Relaxed point defects in Cu2Ga2Te3S (C2)

Each is one defect in a periodic cell, named by the atoms that it adds and removes. Nearby atoms may have rearranged, and its site needn't be the most stable one. Unless it was free, the lattice is the bulk crystal's, which may come from another functional.

One interstitial Mg atom (Cu12Ga12MgS6Te18), relaxed in r2SCAN+rVV10:
49
Lattice="-3.8806 8.7555 -5.2172 3.8806 8.7555 5.2172 5.1234 0 -10.4421" pbc="T T T"
Te 2.467 7.13 -11.697
Te 2.427 12.992 -11.718
Cu 0.59 8.796 -11.291
Te 4.998 10.126 -10.464
Cu 3.25 5.891 -9.62
Cu 3.206 11.772 -9.601
Te 1.314 10.14 -9.191
Te 1.318 4.319 -9.096
Ga 5.682 2.659 -8.512
Ga 5.613 8.516 -8.487
Ga 5.648 14.333 -8.451
S 3.958 1.227 -8.022
S 3.831 7.176 -7.853
S 3.827 13.016 -7.828
Ga 2.011 8.512 -7.277
Ga 2.025 14.361 -7.226
Te -0.102 7.194 -6.49
Te 6.372 10.118 -6.534
Te -0.049 13.029 -6.419
Cu 4.365 5.862 -6.089
Cu -2.036 8.828 -6.141
Cu 4.498 11.819 -5.992
Ga 2.466 1.563 -5.769
Te 2.447 4.354 -5.282
Te 2.606 10.084 -5.223
Te 2.53 15.944 -5.201
Cu 7.15 8.661 -4.562
Cu 0.588 5.879 -4.42
Cu 0.731 11.671 -4.412
Te -1.227 10.078 -4.057
Te 5.123 7.152 -3.996
Mg 5.413 10.394 -3.548
Ga 3.093 2.849 -3.236
Ga 2.907 8.373 -3.169
Ga 3.06 14.311 -3.211
S 1.262 1.416 -2.652
S 1.12 7.073 -2.599
S 1.204 13.013 -2.649
Ga -0.534 2.743 -2.052
Ga -0.626 8.526 -2.056
Ga -0.624 14.338 -2.085
Te 3.553 10.098 -1.377
Cu 1.674 11.723 -0.878
Cu 1.875 5.868 -0.839
Te 0.023 15.905 -0.078
Te -0.014 4.318 -0.02
Cu 4.521 8.92 0.739
Te 2.615 7.222 1.201
Te 2.566 12.969 1.16

One interstitial Mg atom (Cu24Ga24MgS12Te36, charge +2), relaxed in r2SCAN+rVV10:
97
Lattice="-1.319 8.7555 -10.4382 12.8847 -5.837 -0.0078 -7.7613 -5.837 -10.4344" pbc="T T T"
S 2.513 -1.619 -18.269
S -4.026 1.229 -18.204
Ga 0.717 -0.289 -17.619
Ga -5.813 2.66 -17.639
Te 5.014 -4.553 -16.87
Te -1.395 -1.624 -16.88
Cu 3.091 -2.924 -16.509
Cu -3.343 -0.04 -16.455
Te 1.209 -4.497 -15.674
Te -5.224 -1.592 -15.635
Te 1.25 1.345 -15.635
Te -5.202 4.266 -15.65
Cu -0.621 -2.901 -14.793
Cu -7.079 0 -14.796
Cu 5.808 0.002 -14.812
Cu -0.627 2.913 -14.814
Te 3.861 -1.619 -14.45
Te 3.875 -7.474 -14.446
Te -2.568 -4.513 -14.427
Te -2.57 1.295 -14.427
Ga 1.757 -6.164 -13.721
Ga -4.671 -3.192 -13.617
Ga 1.804 -0.265 -13.606
Ga -4.642 2.653 -13.63
S 6.409 -4.53 -13.055
S 6.394 1.307 -13.058
S -0.064 4.226 -13.055
S -0.036 -1.608 -13.027
Ga 4.543 -9.03 -12.459
Ga -1.877 -6.157 -12.524
Ga 4.65 -3.124 -12.474
Ga 4.575 2.645 -12.47
Ga -1.871 -0.267 -12.447
Ga -1.886 5.576 -12.447
Te 2.546 -4.554 -11.783
Te -3.947 -1.623 -11.658
Te 8.924 -1.618 -11.662
Te 2.481 1.318 -11.653
Cu 0.539 -8.786 -11.314
Cu -5.897 -5.843 -11.282
Cu 7.006 -5.838 -11.304
Cu 0.581 -2.915 -11.286
Cu 6.999 0.012 -11.301
Cu 0.53 2.919 -11.299
Te 5.155 -7.441 -10.441
Te -1.407 -4.535 -10.429
Te 5.127 -1.553 -10.432
Te -1.335 1.348 -10.434
Te 5.103 4.26 -10.441
Te -1.322 7.181 -10.436
Cu 3.305 -5.911 -9.652
Cu -3.243 -2.896 -9.554
Cu 3.275 0.026 -9.601
Cu -3.205 2.919 -9.583
Cu 9.693 2.906 -9.584
Cu 3.217 5.797 -9.57
Te 1.259 -7.503 -9.208
Te -5.152 -4.552 -9.202
Te 7.747 -4.553 -9.227
Mg 1.21 -4.498 -9.234
Te 1.308 -1.569 -9.153
Te 7.746 1.294 -9.226
Te 1.27 4.197 -9.215
Ga 5.666 -9.034 -8.392
Ga -0.928 -6.243 -8.367
Ga 5.69 -3.179 -8.435
Ga -0.84 -0.234 -8.395
Ga 5.672 2.646 -8.427
Ga -0.793 5.565 -8.416
S 3.788 -4.503 -7.855
S -2.625 -1.607 -7.811
S 10.269 -1.62 -7.831
S 3.834 1.316 -7.829
Ga 8.441 -0.279 -7.262
Ga 8.429 -6.1 -7.232
Ga 2.006 2.654 -7.241
Ga 2.103 -3.018 -7.032
Te -0.063 -4.53 -6.471
Te 6.349 -7.447 -6.436
Te 6.357 -1.623 -6.446
Te -0.067 1.296 -6.431
Cu 4.403 -5.831 -6.108
Cu -2.015 -2.924 -6.071
Cu 10.874 -2.933 -6.083
Cu 4.467 0.038 -6.074
Te 8.989 -4.486 -5.224
Te 2.602 -1.473 -5.064
Cu 7.102 -2.939 -4.378
Cu 0.632 0.021 -4.32
Te 5.163 -4.559 -4.013
Te -1.276 -1.632 -3.991
Ga 9.534 -6.099 -3.208
Ga 3.117 -3.221 -3.127
S 7.715 -1.643 -2.627
S 1.258 1.318 -2.583
Te 10.244 -4.55 -1.218
Te 3.812 -1.617 -1.185

One interstitial Mg atom (Cu24Ga24MgS12Te36, charge +1, atomic moments summing to 0.8 μB), relaxed in r2SCAN+rVV10:
97
Lattice="-1.319 8.7555 -10.4382 12.8847 -5.837 -0.0078 -7.7613 -5.837 -10.4344" pbc="T T T"
Mg 0.185 -1.274 -19.294
S 2.559 -1.691 -18.419
S -3.967 1.351 -18.278
Ga -5.782 2.692 -17.677
Te -1.546 -1.571 -17.022
Te 5.023 -4.499 -16.86
Cu 3.067 -2.874 -16.469
Cu -3.458 0.069 -16.488
Ga 1.146 -1.3 -16.248
Te 1.19 1.345 -15.655
Te -5.21 4.28 -15.655
Te 1.234 -4.565 -15.624
Te -5.252 -1.57 -15.64
Cu -0.568 -2.77 -14.908
Cu -7.12 0.011 -14.792
Cu 5.815 0.016 -14.826
Cu -0.67 2.93 -14.792
Te 3.842 -7.468 -14.439
Te -2.52 -4.465 -14.437
Te 3.859 -1.563 -14.381
Te -2.602 1.307 -14.434
Ga 1.776 -6.152 -13.565
Ga -4.635 -3.168 -13.629
Ga -4.678 2.658 -13.639
Ga 1.813 -0.096 -13.537
S 6.382 -4.523 -13.058
S 6.389 1.307 -13.056
S -0.022 -1.536 -13.049
S -0.041 4.216 -13.042
Ga 4.634 -8.986 -12.466
Ga -1.868 -6.064 -12.456
Ga 4.571 -3.186 -12.452
Ga -1.882 -0.243 -12.455
Ga 4.595 2.682 -12.471
Ga -1.88 5.535 -12.483
Te 2.476 -4.505 -11.665
Te -3.966 -1.589 -11.661
Te 8.914 -1.617 -11.668
Te 2.536 1.377 -11.55
Cu -5.868 -5.845 -11.307
Cu 6.986 -5.816 -11.3
Cu 0.529 -2.9 -11.328
Cu 6.969 -0.011 -11.311
Cu 0.542 2.94 -11.265
Cu 0.627 -8.64 -11.196
Te -1.283 7.13 -10.477
Te 5.104 -7.374 -10.445
Te -1.349 -4.449 -10.448
Te 5.109 -1.581 -10.427
Te -1.327 1.36 -10.435
Te 5.146 4.253 -10.399
Cu 9.701 2.787 -9.752
Cu 3.264 -5.773 -9.598
Cu -3.213 -2.893 -9.59
Cu 3.215 -0.067 -9.565
Cu -3.205 2.919 -9.59
Cu 3.252 5.846 -9.588
Te -5.135 -4.533 -9.242
Te 7.735 -4.532 -9.218
Te 1.263 -1.65 -9.221
Te 7.683 1.275 -9.206
Te 1.295 4.238 -9.191
Te 1.323 -7.339 -9.096
Ga 5.672 -9.022 -8.468
Ga -0.811 -6.072 -8.439
Ga 5.662 -3.18 -8.4
Ga -0.798 -0.27 -8.423
Ga 5.494 2.509 -8.385
Ga -0.786 5.591 -8.388
S 3.833 -4.511 -7.815
S -2.625 -1.606 -7.825
S 10.274 -1.611 -7.845
S 3.716 1.209 -7.771
Ga 8.425 -6.111 -7.256
Ga 1.99 -3.187 -7.233
Ga 8.452 -0.297 -7.23
Ga 1.948 2.656 -7.216
Te 6.341 -7.471 -6.468
Te -0.088 -4.535 -6.438
Te 6.358 -1.617 -6.428
Te -0.119 1.291 -6.437
Cu 4.406 -5.862 -6.082
Cu -2.016 -2.911 -6.075
Cu 10.838 -2.918 -6.08
Cu 4.425 -0.007 -5.994
Te 8.963 -4.492 -5.234
Te 2.537 -1.575 -5.206
Cu 0.677 0.011 -4.364
Cu 7.102 -2.93 -4.347
Te 5.158 -4.554 -4.013
Te -1.256 -1.623 -3.997
Ga 9.526 -6.134 -3.252
Ga 3.096 -3.185 -3.197
S 7.687 -1.632 -2.587
S 1.297 1.312 -2.617
Te 10.266 -4.509 -1.31
Te 3.833 -1.618 -1.239

One interstitial Mg atom (Cu12Ga12MgS6Te18, charge +2), loosely relaxed in HSE06:
49
Lattice="-3.8806 8.7555 -5.2172 3.8806 8.7555 5.2172 5.1234 0 -10.4421" pbc="T T T"
Te 2.552 7.107 -11.794
Te 2.446 12.962 -11.701
Cu 0.573 8.75 -11.328
Cu 3.34 5.774 -9.665
Cu 3.271 11.678 -9.657
Mg 1.211 7.166 -9.277
Te 1.303 10.07 -9.166
Ga 5.688 8.492 -8.455
Ga 5.646 14.265 -8.526
Ga 5.685 2.627 -8.435
S 3.787 7.212 -7.87
S 3.842 12.979 -7.868
S 3.839 1.332 -7.848
Ga 2.004 14.274 -7.344
Ga 2.036 2.638 -7.199
Ga 2.099 8.658 -7.063
Te -0.039 7.126 -6.542
Te 6.383 10.03 -6.479
Te -0.047 12.956 -6.487
Cu 4.389 5.85 -6.125
Cu -2.009 8.72 -6.114
Cu 4.467 11.674 -6.12
Te 2.554 4.246 -5.225
Te 2.485 15.841 -5.227
Te 2.609 10.158 -5.087
Cu 0.692 5.858 -4.406
Cu 7.136 8.748 -4.383
Cu 0.627 11.67 -4.383
Te 5.183 7.123 -4.035
Te -1.278 10.011 -4.018
Te 5.143 12.948 -3.985
Ga 3.049 2.663 -3.208
Ga 3.148 8.444 -3.153
Ga 2.951 14.169 -3.187
S 1.263 1.337 -2.609
S 1.285 7.17 -2.637
S 1.166 12.937 -2.569
Ga -0.578 2.65 -2.05
Ga -0.481 8.545 -2.044
Ga -0.631 14.334 -2.022
Te 3.844 10.043 -1.236
Cu 1.875 5.82 -0.891
Cu 1.889 11.645 -0.838
Te 0.03 4.194 -0.022
Te 0.001 10.078 -0.009
Te -0.012 15.909 -0.035
Cu 4.533 8.767 0.871
Te 2.603 7.109 1.204
Te 2.637 12.973 1.208

One interstitial Mg atom (Cu12Ga12MgS6Te18, charge +1, atomic moments summing to 0.7 μB), loosely relaxed in HSE06:
49
Lattice="-3.8806 8.7555 -5.2172 3.8806 8.7555 5.2172 5.1234 0 -10.4421" pbc="T T T"
Te 2.44 7.169 -11.692
Te 2.465 12.989 -11.739
Cu 0.521 8.816 -11.277
Te 5.109 4.289 -10.455
Te 5.046 10.082 -10.475
Cu 3.251 5.897 -9.639
Cu 3.227 11.737 -9.636
Te 1.274 10.144 -9.174
Te 1.316 4.333 -9.091
Ga 5.667 2.664 -8.492
Ga 5.623 8.508 -8.478
Ga 5.63 14.362 -8.433
S 3.865 1.269 -8.002
S 3.827 7.199 -7.855
S 3.808 13.046 -7.859
Ga 2.003 8.501 -7.281
Ga 2.015 14.364 -7.235
Te -0.08 7.175 -6.494
Te 6.366 10.113 -6.539
Te -0.038 13.053 -6.366
Cu 4.381 5.812 -6.119
Cu -2.027 8.806 -6.131
Cu 4.483 11.851 -6.01
Ga 2.432 1.635 -5.887
Te 2.496 4.233 -5.247
Te 2.598 10.051 -5.212
Te 2.52 15.937 -5.217
Cu 7.133 8.623 -4.557
Cu 0.598 5.83 -4.432
Cu 0.728 11.654 -4.371
Te 5.091 7.123 -3.999
Te -1.256 10.073 -4.038
Mg 5.367 10.404 -3.691
Ga 2.922 8.353 -3.185
Ga 3.082 14.328 -3.209
Ga 3.117 2.842 -3.123
S 1.28 1.436 -2.645
S 1.128 7.092 -2.612
S 1.234 13.05 -2.637
Ga -0.641 8.519 -2.058
Ga -0.601 14.356 -2.093
Ga -0.537 2.739 -2.034
Te 3.632 10.115 -1.412
Cu 1.865 5.891 -0.813
Cu 1.706 11.744 -0.844
Te 0.023 15.887 -0.071
Cu 4.568 8.936 0.718
Te 2.63 7.254 1.217
Te 2.55 12.982 1.211

One interstitial Mg atom (Cu12Ga12MgS6Te18), loosely relaxed in HSE06:
49
Lattice="-3.8806 8.7555 -5.2172 3.8806 8.7555 5.2172 5.1234 0 -10.4421" pbc="T T T"
Te 2.486 7.117 -11.709
Cu 0.603 8.779 -11.298
Te 5.003 10.092 -10.456
Cu 3.255 5.881 -9.611
Cu 3.207 11.767 -9.612
Te 1.298 10.137 -9.19
Te 1.314 4.309 -9.078
Ga 5.682 2.655 -8.52
Ga 5.616 8.515 -8.477
Ga 5.648 14.341 -8.45
S 3.954 1.25 -8.022
S 3.821 7.21 -7.845
S 3.818 13.051 -7.84
Ga 1.996 8.519 -7.273
Ga 2.022 14.381 -7.225
Te 6.309 4.23 -6.524
Te -0.096 7.184 -6.512
Te 6.363 10.114 -6.534
Te -0.03 13.041 -6.403
Cu -2.032 8.828 -6.151
Cu 4.367 5.863 -6.082
Cu 4.487 11.831 -5.996
Ga 2.46 1.566 -5.771
Te 2.455 4.321 -5.281
Te 2.63 10.041 -5.211
Te 2.522 15.94 -5.204
Cu 7.164 8.648 -4.562
Cu 0.596 5.869 -4.428
Cu 0.749 11.657 -4.401
Te 5.106 7.176 -3.973
Te -1.23 10.075 -4.048
Mg 5.42 10.396 -3.549
Ga 3.108 2.869 -3.218
Ga 2.907 8.372 -3.176
Ga 3.066 14.318 -3.221
S 1.27 1.452 -2.663
S 1.112 7.105 -2.607
S 1.209 13.048 -2.648
Ga -0.545 2.737 -2.054
Ga -0.637 8.53 -2.052
Ga -0.629 14.34 -2.083
Te 3.553 10.092 -1.4
Cu 1.671 11.724 -0.876
Cu 1.868 5.871 -0.842
Te 0.04 15.875 -0.082
Te -0.014 4.291 -0.032
Cu 4.5 8.912 0.742
Te 2.595 7.215 1.218
Te 2.557 12.974 1.176
